Relaxed point defects in SrBeSbH (P4/nmm)

Each is one defect in a periodic cell, named by the atoms that it adds and removes. Nearby atoms may have rearranged, and its site needn't be the most stable one. Unless it was free, the lattice is the bulk crystal's, which may come from another functional.

One interstitial Sr atom (Be16H16Sb16Sr17, charge +2), relaxed in r2SCAN+rVV10:
65
Lattice="-8.279 -8.279 0 8.279 -8.279 0 0 -8.279 9.0955" pbc="T T T"
H -3.108 -13.457 0.046
H -1.052 -11.387 0.038
H -7.263 -9.325 0.036
H -3.097 -9.329 0.034
H 1.025 -9.316 0.015
H 5.168 -9.31 0.017
H -1.038 -7.275 0.032
H 3.097 -7.274 0.033
H 7.229 -7.269 0.034
H 1.024 -5.178 0.037
H -1.036 -3.109 0.034
H -5.181 -11.396 0.053
H 3.095 -11.243 0.248
H 0.825 -13.461 0.32
H -5.183 -7.483 0.337
H -2.943 -5.183 0.259
Sr 1.044 -7.238 1.34
Sr 5.156 -7.235 1.345
Sr -3.109 -11.389 1.367
Sr 5.273 -11.274 1.441
Sr 1.031 -3.112 1.351
Sr 0.901 -15.647 1.49
Sr 0.929 -11.263 1.46
Sr -2.972 -7.359 1.472
Sb -0.975 -13.419 3.048
Sb -1.114 -5.139 3.049
Sb -1.079 -17.551 3.131
Sb -5.186 -13.423 3.11
Sb 3.08 -13.426 3.141
Sb 3.087 -9.352 3.063
Sb -1.023 -9.266 3.144
Sb -5.193 -9.233 3.061
Be -2.902 -13.523 4.47
Be 7.124 -11.354 4.544
Be -5.162 -11.163 4.474
Be 3.112 -7.424 4.481
Be 0.81 -5.24 4.477
Be 1.014 -17.544 4.554
Be -0.955 -15.456 4.563
Be 3.106 -15.499 4.605
Be 1.014 -13.505 4.622
Be 5.153 -13.506 4.613
Be -0.902 -11.355 4.55
Be 3.106 -11.356 4.612
Be 1.046 -9.461 4.595
Be 5.126 -9.463 4.582
Be -3.135 -9.267 4.551
Be -1.105 -7.169 4.567
Sb 0.934 -19.644 5.968
Sb -3.053 -15.641 5.994
Sb -2.997 -11.362 5.96
Sb 0.99 -7.352 6.005
Sb 1.048 -15.556 6.088
Sb 5.159 -15.556 6.083
Sb 1.062 -11.457 6.1
Sb 5.149 -11.457 6.091
Sr -5.171 -13.427 6.199
Sr -1.042 -21.757 7.842
Sr -5.185 -17.611 7.834
Sr -1.05 -17.616 7.792
Sr 3.099 -17.644 7.808
Sr -1.059 -13.476 7.829
Sr 3.093 -13.487 7.831
Sr -1.047 -9.339 7.798
Sr -5.208 -13.526 9.049

One interstitial Sr atom (Be16H16Sb16Sr17, charge +1, atomic moments summing to 0.4 μB), relaxed in r2SCAN+rVV10:
65
Lattice="-8.279 -8.279 0 8.279 -8.279 0 0 -8.279 9.0955" pbc="T T T"
H -1.055 -11.384 0.038
H -3.101 -9.339 0.031
H 1.011 -9.32 0.023
H 5.177 -9.314 0.026
H -1.031 -7.271 0.031
H 7.227 -7.268 0.036
H -1.028 -3.105 0.031
H 1.011 -1.053 0.027
H -3.091 -13.463 0.057
H -5.178 -11.372 0.064
H 3.1 -7.284 0.059
H 1 -5.186 0.052
H 0.836 -13.464 0.306
H 3.098 -11.219 0.29
H -5.181 -7.433 0.294
H -2.948 -5.186 0.253
Sr -3.105 -11.39 1.391
Sr 1.033 -7.255 1.377
Sr 5.177 -7.261 1.384
Sr 1.033 -3.115 1.383
Sr 0.922 -15.648 1.474
Sr 0.924 -11.282 1.473
Sr 5.287 -11.288 1.455
Sr -2.993 -7.361 1.46
Sb 3.099 -9.413 3.049
Sb -5.177 -13.467 3.084
Sb -0.947 -13.461 3.06
Sb 3.09 -13.461 3.093
Sb -5.182 -9.234 3.054
Sb -1.128 -5.182 3.053
Sb -1.04 -17.605 3.162
Sb -1.036 -9.315 3.161
Be -2.858 -13.477 4.492
Be -5.18 -11.119 4.498
Be 3.099 -7.527 4.491
Be 0.786 -5.197 4.485
Be 1.069 -17.478 4.594
Be -0.924 -15.499 4.574
Be 3.088 -15.491 4.589
Be 1.064 -13.471 4.619
Be 5.131 -13.47 4.606
Be -0.919 -11.417 4.573
Be 3.089 -11.426 4.586
Be 7.108 -11.425 4.569
Be 1.074 -9.462 4.592
Be 5.129 -9.465 4.587
Be -3.148 -9.196 4.587
Be -1.165 -7.212 4.57
Sb 0.948 -19.605 5.973
Sb -3.034 -15.629 5.971
Sb -3.029 -11.31 5.97
Sb 0.952 -7.333 5.975
Sb 1.065 -15.5 6.106
Sb 5.122 -15.496 6.095
Sr -5.169 -13.465 6.074
Sb 1.068 -11.437 6.104
Sb 5.12 -11.441 6.095
Sr -1.035 -21.747 7.82
Sr -5.184 -17.582 7.82
Sr -1.058 -17.612 7.777
Sr 3.097 -17.631 7.814
Sr -1.077 -13.466 7.811
Sr -1.054 -9.32 7.778
Sr 3.091 -13.466 7.867
Sr -5.204 -13.471 8.924

One interstitial Be atom (Be17H16Sb16Sr16, charge +2), relaxed in r2SCAN+rVV10:
65
Lattice="-8.279 -8.279 0 8.279 -8.279 0 0 -8.279 9.0955" pbc="T T T"
H -0.988 -15.492 0.007
H -0.989 -11.416 0.008
H -7.204 -9.272 -0.001
H -1.066 -3.14 0
H 1.573 -13.456 0.24
H 3.099 -11.908 0.243
H -5.18 -6.718 0.239
H -3.637 -5.177 0.226
Be 3.099 -13.453 0.74
Sr -3.1 -11.39 1.303
Sr 1.05 -7.241 1.307
Sr 5.174 -7.239 1.302
Sr 1.044 -3.109 1.308
Sr 1.001 -15.564 1.428
Sr 0.998 -11.344 1.426
Sr 5.221 -11.34 1.403
Sr -3.059 -7.292 1.405
Sb -1.049 -13.452 3.043
Sb -5.176 -9.316 3.046
Sb 3.104 -9.309 3.045
Sb -1.047 -5.174 3.032
Sb -1.041 -17.593 3.061
Sb -5.183 -13.451 3.057
Sb -1.042 -9.309 3.06
Sb 3.091 -13.451 3.194
Be 1.024 -17.563 4.53
Be -0.986 -15.523 4.52
Be -3.098 -13.457 4.507
Be -5.156 -11.369 4.502
Be -0.988 -11.381 4.519
Be 7.22 -11.384 4.514
Be 1.024 -9.353 4.528
Be 5.172 -9.359 4.532
Be -3.108 -9.279 4.533
Be 3.123 -7.256 4.5
Be -1.06 -7.24 4.514
Be 1.002 -5.179 4.503
Be 3.125 -15.603 4.577
Be 0.937 -13.458 4.58
Be 5.249 -13.459 4.586
Be 3.124 -11.299 4.576
Sb 1.014 -19.641 5.985
Sb -3.06 -15.561 5.99
Sb 1.044 -15.528 6.033
Sb 5.19 -15.524 6.037
Sb -3.062 -11.355 5.991
Sb 1.042 -11.387 6.031
Sb 5.19 -11.392 6.036
Sb 1.014 -7.275 5.984
Sr -5.173 -13.456 7.163
Sr -1.046 -21.735 7.746
Sr -5.178 -17.606 7.729
Sr 3.102 -17.586 7.729
Sr -1.028 -13.453 7.737
Sr -1.035 -17.604 7.783
Sr 3.104 -13.461 7.756
Sr -1.034 -9.313 7.782
H -3.137 -17.56 9.083
H 1.073 -17.636 9.094
H 5.142 -17.627 9.084
H -1.067 -15.492 9.094
H 3.103 -15.536 9.074
H 1.026 -13.455 9.071
H 5.188 -13.453 9.07
H 3.106 -11.372 9.073

H in place of one Sb atom (Be16H17Sb15Sr16, charge +2), relaxed in r2SCAN+rVV10:
64
Lattice="-8.279 -8.279 0 8.279 -8.279 0 0 -8.279 9.0955" pbc="T T T"
H 1.06 -13.452 0.009
H -1.015 -11.376 0
H 3.133 -11.417 0.048
H -7.228 -9.329 0.006
H 5.212 -9.344 0.034
H -5.162 -7.261 0.017
H 7.244 -7.271 0.004
H -3.099 -5.155 0.047
H -1.046 -3.106 0.051
Sr 1.045 -15.534 1.323
Sr -3.124 -11.371 1.281
Sr 1.051 -11.375 1.331
Sr 5.162 -7.262 1.302
Sr -3.085 -7.238 1.286
Sr 1.03 -3.124 1.294
Sr 5.176 -11.379 1.408
Sr 1.045 -7.245 1.397
Sb -1.117 -13.396 2.973
Sb -5.2 -13.444 3.062
Sb -5.191 -9.317 3.108
Sb -1.056 -9.29 3.054
Sb 3.112 -9.321 3.095
Sb -1.083 -5.138 3.115
Sb -0.985 -17.461 3.228
Sb 2.964 -13.508 3.228
Be 1.046 -17.997 4.39
Be 3.549 -15.554 4.351
Be -5.099 -15.507 4.537
Be -3.137 -13.477 4.531
Be -1.017 -11.364 4.506
Be 1.004 -9.351 4.522
Be -0.956 -7.24 4.534
Be 1.015 -5.218 4.528
Be -0.986 -19.64 4.622
Be -0.934 -15.26 4.618
Be 0.738 -13.522 4.597
Be 5.142 -13.483 4.632
Be -5.127 -11.422 4.578
Be 3.172 -11.366 4.612
Be -3.076 -9.359 4.582
Be 5.144 -9.361 4.621
H 0.291 -14.744 5.433
Sb -3.016 -15.524 6.036
Sb -3.067 -11.418 6.022
Sb 1.036 -11.445 6.021
Sb 1.077 -7.264 6.019
Sb 1.086 -19.671 6.105
Sb 5.199 -15.572 6.091
Sb 5.214 -11.417 6.089
Sr -5.173 -17.601 7.748
Sr -1.02 -21.754 7.804
Sr 3.172 -17.665 7.817
Sr -1.048 -17.618 7.76
Sr -5.146 -13.482 7.78
Sr -1.055 -13.429 7.77
Sr 3.119 -13.449 7.751
Sr -1.018 -9.348 7.775
H 1.052 -17.539 9.03
H -0.956 -15.522 9.018
H 3.043 -15.539 9.024
H 1.037 -13.527 9.023
H -3.103 -17.581 9.087
H 5.161 -13.467 9.079
H 3.088 -11.396 9.085

H in place of one Sb atom (Be16H17Sb15Sr16, charge +1, atomic moments summing to 0.3 μB), loosely relaxed in r2SCAN+rVV10:
64
Lattice="-8.279 -8.279 0 8.279 -8.279 0 0 -8.279 9.0955" pbc="T T T"
H 1.064 -13.452 0.012
H 3.148 -11.407 0.04
H 5.205 -9.361 0.037
H -5.146 -7.262 0.02
H 7.248 -7.276 0.01
H 1.053 -1.06 0.007
H -3.099 -5.162 0.06
H -1.049 -3.106 0.061
Sr -3.095 -11.374 1.238
Sr 1.054 -15.534 1.344
Sr 1.077 -11.375 1.32
Sr 5.178 -7.281 1.306
Sr -3.094 -7.222 1.344
Sr 1.028 -3.11 1.329
Sr 5.176 -11.374 1.431
Sr 1.045 -7.25 1.381
Sb -1.136 -13.361 2.928
Sb -5.208 -13.465 3.046
Sb -5.12 -9.366 3.026
Sb -1.025 -9.276 3.057
Sb 3.129 -9.33 3.114
Sb -1.076 -5.129 3.136
Sb -0.914 -17.435 3.289
Sb 2.945 -13.557 3.275
Be 1.218 -17.79 4.533
Be -5.114 -15.503 4.546
Be -3.141 -13.48 4.494
Be -5.153 -11.412 4.52
Be -1.012 -11.354 4.49
Be 1.017 -9.362 4.545
Be -3.085 -9.344 4.538
Be -0.969 -19.605 4.632
Be -3.097 -17.638 4.63
Be 3.273 -15.703 4.565
Be -0.977 -15.201 4.581
Be 0.691 -13.516 4.592
Be 5.108 -13.518 4.634
Be 3.15 -11.4 4.614
Be -0.956 -7.235 4.566
Be 1.028 -5.237 4.555
H 0.165 -14.672 5.428
Sb -3.038 -15.516 6.028
Sb 1.021 -11.455 6.031
Sb -3.079 -11.422 5.983
Sb 1.09 -7.284 6.041
Sb 1.105 -19.692 6.081
Sb 5.225 -15.589 6.072
Sb 5.21 -11.426 6.09
Sr -1.01 -17.593 7.698
Sr 3.158 -17.638 7.746
Sr 3.103 -13.49 7.699
Sr -1.011 -21.758 7.781
Sr -5.162 -17.607 7.752
Sr -5.13 -13.478 7.789
Sr -1.063 -13.436 7.766
Sr -1.023 -9.365 7.768
H 1.062 -17.538 9.017
H 3.058 -15.551 9.036
H -0.961 -15.523 9.013
H 1.04 -13.529 9.016
H -0.999 -19.645 9.064
H -3.07 -17.553 9.06
H 5.16 -13.477 9.061
H 3.077 -11.422 9.061

H in place of one Sr atom (Be16H17Sb16Sr15, charge -1), loosely relaxed in r2SCAN+rVV10:
64
Lattice="-8.279 -8.279 0 8.279 -8.279 0 0 -8.279 9.0955" pbc="T T T"
H -1.034 -11.391 0.009
H 3.11 -11.379 0.009
H 1.041 -9.318 0
Sr -3.108 -11.369 1.275
Sr 1.055 -11.392 1.347
Sr 5.192 -11.382 1.303
Sr -3.099 -7.26 1.283
Sr 5.198 -7.274 1.271
Sr 1.055 -3.095 1.317
Sr 1.05 -7.253 1.359
Sb -1.012 -17.551 2.973
H 0.803 -13.562 3.002
Sb 3.189 -13.453 3
Sb -1.151 -13.45 3.038
Sb -5.207 -9.26 2.954
Sb -5.099 -13.42 3.074
Sb -1.062 -9.294 3.054
Sb 3.131 -9.293 3.063
Sb -1.038 -5.141 3.063
Be 1.036 -17.678 4.433
Be 3.149 -15.53 4.44
Be -1.044 -19.571 4.502
Be -1.082 -15.559 4.486
Be -5.151 -15.509 4.544
Be 1.124 -13.537 4.511
Be -1.079 -11.368 4.517
Be 3.188 -11.396 4.503
Be -5.127 -11.265 4.493
Be -3.196 -9.425 4.489
Be 1.024 -9.37 4.506
Be 5.241 -9.434 4.506
Be -1.029 -7.22 4.529
Be 5.21 -13.525 4.609
Be 1.041 -5.25 4.563
Be -3.203 -13.549 4.739
Sb 1.037 -15.593 5.914
Sb 1.046 -11.479 5.921
Sb 1.058 -19.714 5.959
Sb -3.096 -15.641 6.038
Sb 5.171 -15.625 5.985
Sb 5.211 -11.461 6.047
Sb 1.045 -7.315 5.988
Sb -3.109 -11.442 6.055
Sr -1 -17.636 7.733
Sr 3.082 -17.636 7.732
Sr -1.021 -13.497 7.725
Sr 3.1 -13.494 7.722
Sr -0.987 -21.809 7.823
Sr -5.231 -17.626 7.816
Sr -0.992 -9.332 7.806
Sr -5.245 -13.516 7.862
H 1.03 -9.581 8.926
H 1.017 -21.551 9.031
H -4.971 -15.573 8.964
H 7.05 -15.571 8.954
H -3.068 -17.629 9.051
H 5.146 -17.635 9.052
H -0.987 -15.553 9.072
H 3.08 -15.555 9.075
H -3.072 -13.456 9.062
H 1.047 -13.495 9.083
H 5.157 -13.456 9.065
H 3.118 -11.452 9.072
H -1.036 -11.448 9.075

H in place of one Be atom (Be15H17Sb16Sr16, charge -1), loosely relaxed in r2SCAN+rVV10:
64
Lattice="-8.279 -8.279 0 8.279 -8.279 0 0 -8.279 9.0955" pbc="T T T"
H -0.988 -15.518 0.013
H -1.034 -11.386 0.001
H -3.113 -9.293 0.007
H -1.072 -7.242 0.032
H -3.114 -5.19 0.008
H -1.037 -3.102 0
Sr 5.186 -7.245 1.247
Sr -3.128 -11.377 1.329
Sr 1.072 -11.376 1.317
Sr 5.152 -11.377 1.33
Sr 1.038 -7.243 1.276
Sr 1.069 -3.099 1.315
Sr 1.08 -15.523 1.383
Sr -3.135 -7.242 1.429
Sb -1.06 -17.6 3.021
Sb -5.183 -13.499 3.026
Sb -1.06 -13.434 3.017
Sb 3.096 -9.256 3.023
Sb 3.082 -13.404 3.097
Sb -5.2 -9.354 3.097
Sb -1.028 -9.313 3.054
Sb -1.026 -5.163 3.056
Be -1.069 -15.515 4.39
Be -1.018 -19.652 4.535
Be 1.023 -17.6 4.512
Be -3.13 -13.455 4.506
Be 5.121 -13.488 4.536
Be 1.022 -13.449 4.511
Be -5.16 -11.433 4.464
Be -1.018 -11.38 4.533
Be 3.118 -11.324 4.463
Be -3.16 -9.283 4.535
Be 1.042 -9.307 4.524
Be 5.15 -9.314 4.507
Be -0.986 -7.237 4.504
Be 3.132 -7.238 4.494
Be 1.043 -5.184 4.526
Sb 1.05 -19.682 6
Sb -3.043 -15.523 5.982
Sb 1.003 -15.524 6.002
H 2.9 -15.52 6.011
Sb 5.224 -15.525 6.01
Sb -3.091 -11.407 5.991
Sb 1.049 -11.365 6.001
Sb 5.188 -11.363 5.993
Sb 1.08 -7.246 6.012
Sr 3.116 -13.455 7.649
Sr 3.116 -17.594 7.658
Sr -1.027 -21.746 7.75
Sr -5.162 -17.584 7.755
Sr -1.047 -17.599 7.785
Sr -5.158 -13.46 7.753
Sr -1.048 -13.444 7.784
Sr -1.03 -9.302 7.752
H 3.113 -19.642 9.04
H 1.06 -17.598 9.049
H 3.096 -15.522 9.017
H 1.06 -13.446 9.049
H 3.115 -11.403 9.04
H 1.055 -21.739 9.081
H -7.223 -17.58 9.08
H 5.161 -17.606 9.052
H -5.156 -15.52 9.089
H 5.161 -13.436 9.05

Sb in place of one H atom (Be16H15Sb17Sr16, charge -2), relaxed in r2SCAN+rVV10:
64
Lattice="-8.279 -8.279 0 8.279 -8.279 0 0 -8.279 9.0955" pbc="T T T"
H 0.925 -13.303 0.001
H -1.018 -11.377 0
H -2.942 -9.403 0.017
H 1.09 -9.26 0.004
H -0.877 -7.243 0.038
H 3.098 -7.243 0
H 1.089 -5.225 0.004
H -2.945 -5.08 0.019
H -1.02 -3.107 0
H 7.154 -7.244 0.066
Sr -3.104 -11.379 1.27
Sr 1.07 -11.358 1.321
Sr 5.179 -11.39 1.272
Sr 1.069 -3.13 1.319
Sr 1.116 -7.241 1.441
Sr 5.122 -7.241 1.399
Sr -2.774 -7.241 1.526
Sr 0.756 -15.522 1.666
Sb -1.112 -17.649 3.044
Sb -1.112 -13.394 3.041
Sb 3.126 -13.445 3.014
Sb -5.154 -9.319 3.013
Sb -0.968 -9.389 3.087
Sb -0.966 -5.096 3.089
Sb -5.144 -13.399 3.174
Sb 3.135 -9.364 3.175
Be -1.199 -15.519 4.431
Be 1.04 -17.606 4.465
Be 3.119 -15.522 4.461
Be 1.038 -13.438 4.464
Be 5.157 -13.419 4.511
Be -1.075 -11.415 4.527
Be 7.208 -11.347 4.529
Be -3.123 -9.346 4.51
Be -0.933 -7.243 4.504
Be -3.063 -17.542 4.63
Be -5.147 -15.519 4.597
Be -7.243 -13.477 4.602
Be -3.062 -13.505 4.628
Be 3.113 -11.504 4.609
Be -5.167 -11.26 4.608
Be 1.034 -9.288 4.601
Sb 0.978 -15.521 5.884
Sb 5.217 -15.522 5.939
Sb 0.961 -19.588 5.994
Sb 0.959 -11.454 5.992
Sb 5.242 -11.436 6.047
Sb -3.039 -11.329 6.046
Sb 1.043 -7.243 6.036
Sb -3.1 -15.522 6.113
Sr -5.219 -17.924 7.493
Sr -5.217 -13.123 7.497
Sr 3.094 -17.521 7.672
Sr 3.095 -13.519 7.674
Sr -1.045 -21.748 7.811
Sr -1.016 -17.571 7.789
Sr -1.014 -13.471 7.788
Sr -1.041 -9.296 7.812
H 3.109 -19.527 9.049
H 3.109 -11.515 9.048
H 5.13 -17.546 9.082
Sb -5.202 -15.526 9.061
H 5.129 -13.499 9.082
H 0.921 -9.46 9.089

Sb in place of one Sr atom (Be16H16Sb17Sr15, charge +1), loosely relaxed in r2SCAN+rVV10:
64
Lattice="-8.279 -8.279 0 8.279 -8.279 0 0 -8.279 9.0955" pbc="T T T"
H -3.077 -13.469 0.016
H 3.071 -11.456 0
H -1.026 -11.415 0.02
H 1.016 -9.345 0.008
H 5.204 -9.319 0.008
H -1.077 -7.248 0.013
H 3.127 -7.248 0.022
H 1.017 -5.152 0.009
H -1.028 -3.083 0.013
H -0.715 -15.526 0.064
H 1.068 -13.787 0.069
H -7.209 -9 0.06
H -5.506 -7.253 0.07
Sb 1.067 -15.542 1.024
Sr 1.031 -7.258 1.314
Sr -3.122 -11.379 1.357
Sr 1.037 -11.388 1.386
Sr 5.158 -11.401 1.36
Sr -3.106 -7.259 1.384
Sr 5.177 -7.255 1.382
Sr 1.039 -3.119 1.391
Sb -5.191 -13.469 3.048
Sb -1.01 -17.597 3.062
Sb -1.012 -13.478 3.057
Sb 3.05 -13.528 3.089
Sb -5.234 -9.27 3.089
Sb -1.059 -9.321 3.055
Sb 3.089 -9.333 3.053
Sb -1.058 -5.199 3.057
Be -0.968 -15.536 4.545
Be -3.106 -13.428 4.51
Be -5.196 -11.398 4.519
Be -1.047 -11.394 4.52
Be 3.092 -11.408 4.523
Be 7.24 -11.408 4.524
Be 1.007 -9.322 4.526
Be 5.173 -9.325 4.515
Be -1.049 -7.262 4.528
Be 3.117 -7.262 4.512
Be 1.008 -5.157 4.527
Be 1.005 -17.549 4.589
Be 3.08 -15.538 4.598
Be 1.004 -13.493 4.583
Be 5.168 -13.473 4.557
Be -3.11 -9.278 4.558
Sb 1.023 -19.664 6.026
Sb -3.096 -15.515 5.992
Sb -3.117 -11.363 5.996
Sb 1.021 -11.377 6.021
Sb 5.172 -11.395 5.999
Sb 1.029 -7.24 5.992
Sb 1.031 -15.52 6.096
Sb 5.186 -15.517 6.064
Sr -5.163 -17.622 7.641
Sr -5.165 -13.431 7.642
Sr -1.073 -21.706 7.715
Sr -1.07 -9.341 7.716
Sr -1.064 -17.599 7.778
Sr 3.092 -17.605 7.792
Sr -1.062 -13.451 7.773
Sr 3.095 -13.441 7.786
H -5.214 -19.599 9.092
H -3.179 -17.567 9.078
H -3.176 -13.49 9.081

Sb in place of one Sr atom (Be16H16Sb17Sr15, charge -1), loosely relaxed in r2SCAN+rVV10:
64
Lattice="-8.279 -8.279 0 8.279 -8.279 0 0 -8.279 9.0955" pbc="T T T"
H 3.036 -11.465 0.049
H -3.068 -9.343 0.034
H 5.266 -9.245 0.007
H -0.997 -7.243 0.025
H 0.846 -1.12 0.019
H 0.724 -13.537 0.136
H -5.191 -11.367 0.063
H 0.997 -9.319 0.082
H 3.14 -7.229 0.117
H 1.014 -5.185 0.052
Sb 0.869 -15.346 0.715
Sr -3.068 -11.399 1.321
Sr 5.203 -11.384 1.3
Sr 0.99 -11.406 1.43
Sr -3.046 -7.236 1.392
Sr 1.033 -7.236 1.436
Sr 5.29 -7.217 1.437
Sr 1.002 -3.088 1.382
Sb 3.049 -13.523 3.034
Sb -5.131 -13.413 3.046
Sb 3.147 -9.35 2.997
Sb -5.205 -9.267 3.038
Sb -1.016 -17.599 3.104
Sb -1.078 -9.355 3.109
Sb -1.077 -5.124 3.105
Sb -1.061 -13.4 3.179
Be 3.185 -7.254 4.442
Be 1.042 -17.556 4.546
Be -0.978 -15.514 4.544
Be 3.073 -15.532 4.524
Be 3.093 -11.425 4.476
Be -5.152 -11.332 4.52
Be 1.064 -9.376 4.471
Be 5.188 -9.349 4.541
Be -1.048 -7.24 4.5
Be 1.053 -5.147 4.489
Be -1.121 -19.618 4.62
Be 1.027 -13.497 4.571
Be -3.108 -13.38 4.636
Be 5.109 -13.417 4.571
Be -3.168 -9.354 4.581
Be -1.14 -11.386 4.684
Sb 1.089 -7.268 5.858
Sb 1.057 -19.657 6.017
Sb -3.082 -15.539 5.985
Sb 5.162 -15.527 6.026
Sb 1.067 -11.392 6.022
Sb 1.07 -15.54 6.073
Sb 5.069 -11.364 6.075
Sb -3.197 -11.348 6.15
Sr -1.077 -21.668 7.529
Sr -1.016 -9.361 7.637
Sr -1.036 -13.465 7.736
Sr -1.052 -17.588 7.765
Sr -5.166 -13.572 7.79
Sr 3.093 -13.454 7.849
Sr 3.084 -17.586 7.897
Sr -5.277 -17.464 7.97
H -0.747 -23.742 8.882
H -4.585 -15.486 8.862
H -1.006 -19.708 9.048
H -3.009 -21.777 9.068
H -3.061 -13.429 9.092
H -1.033 -11.389 9.052

Sb in place of one Sr atom (Be16H16Sb17Sr15, charge -3), loosely relaxed in r2SCAN+rVV10:
64
Lattice="-8.279 -8.279 0 8.279 -8.279 0 0 -8.279 9.0955" pbc="T T T"
H -3.059 -13.485 0.031
H -1.061 -11.301 0.043
H -0.974 -7.245 0.018
H -3.077 -5.137 0.022
H -1.099 -3.135 0.013
H -5.146 -11.38 0.117
H 3.116 -11.327 0.118
H 1.01 -9.253 0.066
H 3.089 -7.264 0.116
H 0.976 -5.151 0.108
Sb 0.609 -15.778 0.704
Sr -3.082 -11.322 1.343
Sr 5.201 -11.317 1.348
Sr -3.031 -7.221 1.339
Sr 5.267 -7.251 1.399
Sr 0.971 -2.897 1.391
Sr 1.019 -11.295 1.499
Sr 1.025 -7.197 1.482
Sb -1.089 -13.367 3.029
Sb 3.13 -13.428 2.972
Sb -5.152 -13.315 3.02
Sb -1.104 -9.227 3.144
Sb 3.195 -9.232 3.11
Sb -5.181 -9.136 3.05
Sb -1.089 -5.019 3.133
Sb -1.08 -17.509 3.188
Be 1.026 -13.632 4.35
Be 1.036 -17.667 4.522
Be -5.124 -15.374 4.486
Be -1.047 -15.397 4.533
Be 3.127 -15.396 4.512
Be 3.202 -11.37 4.492
Be -5.174 -11.206 4.482
Be 1.059 -9.42 4.496
Be 1.052 -5.222 4.483
Be -3.098 -13.499 4.561
Be 5.103 -13.517 4.598
Be -1.204 -11.358 4.564
Be -3.186 -9.436 4.636
Be -1.056 -7.11 4.554
Be -1.182 -19.522 4.702
Be -3.049 -17.798 4.748
Sb 1.045 -11.592 5.806
Sb 1.076 -7.301 5.896
Sb 1.052 -19.73 5.978
Sb -3.118 -15.58 6.041
Sb 1.059 -15.573 5.99
Sb 5.175 -15.596 6.073
Sb -3.224 -11.504 6.107
Sb 5.081 -11.544 6.202
Sr -0.939 -9.497 7.601
Sr -1.033 -17.609 7.724
Sr 3.083 -17.609 7.83
Sr -1.036 -13.463 7.767
Sr -0.92 -21.724 7.867
Sr -5.304 -17.582 7.876
Sr 3.042 -13.467 7.926
Sr -5.354 -13.577 8.082
H 1.023 -10.34 8.411
H 0.99 -21.002 8.858
H 5.232 -17.569 9.049
H 7.237 -15.716 8.981
H -4.834 -15.607 9.017
H -3.071 -17.59 9.069

Sb in place of one Sr atom (Be16H16Sb17Sr15, charge -2, atomic moments summing to 0.4 μB), loosely relaxed in r2SCAN+rVV10:
64
Lattice="-8.279 -8.279 0 8.279 -8.279 0 0 -8.279 9.0955" pbc="T T T"
H -3.078 -13.472 0.021
H -1.056 -11.317 0.046
H 1.023 -9.266 0.039
H -1 -7.235 0.009
H -3.07 -5.13 0.029
H -1.104 -3.139 0.045
H -5.123 -11.406 0.1
H 3.118 -11.319 0.088
H 3.092 -7.236 0.059
H 1.01 -5.148 0.058
Sb 0.641 -15.858 0.831
Sr -3.08 -7.217 1.321
Sr -3.107 -11.34 1.37
Sr 5.182 -11.335 1.376
Sr 1.032 -7.187 1.407
Sr 5.188 -7.218 1.383
Sr 0.998 -2.971 1.378
Sr 1.024 -11.321 1.451
Sb -1.105 -13.38 3.02
Sb 3.116 -13.447 2.974
Sb -1.068 -17.487 3.139
Sb -5.188 -13.357 3.079
Sb -5.199 -9.166 3.074
Sb -1.098 -9.221 3.123
Sb 3.129 -9.221 3.114
Sb -1.074 -5.072 3.119
Be 1.006 -13.61 4.352
Be 1.018 -17.654 4.549
Be -1.036 -15.388 4.538
Be 3.129 -15.408 4.521
Be -1.152 -11.353 4.527
Be 3.193 -11.377 4.467
Be -5.173 -11.241 4.518
Be 1.011 -9.406 4.531
Be -1.075 -19.555 4.616
Be -5.132 -15.399 4.565
Be -3.111 -13.479 4.572
Be 5.101 -13.502 4.578
Be -3.175 -9.383 4.627
Be -1.036 -7.133 4.577
Be 1.015 -5.224 4.552
Be -3.111 -17.687 4.668
Sb 1.052 -11.566 5.811
Sb 1.05 -19.711 6.012
Sb 1.054 -15.559 5.993
Sb 1.054 -7.299 6.003
Sb 5.196 -15.564 6.083
Sb -3.098 -15.546 6.055
Sb -3.181 -11.458 6.087
Sb 5.145 -11.464 6.109
Sr -0.946 -9.5 7.646
Sr -1.036 -17.594 7.745
Sr 3.079 -17.591 7.802
Sr -1.024 -13.459 7.771
Sr 3.06 -13.452 7.846
Sr -0.968 -21.706 7.865
Sr -5.283 -17.616 7.868
Sr -5.258 -13.512 7.977
H 1.024 -10.348 8.431
H 1.016 -21.222 8.912
H -4.909 -15.575 9
H -3.087 -17.6 9.089
H 5.227 -17.563 9.072
H 7.289 -15.716 9.09
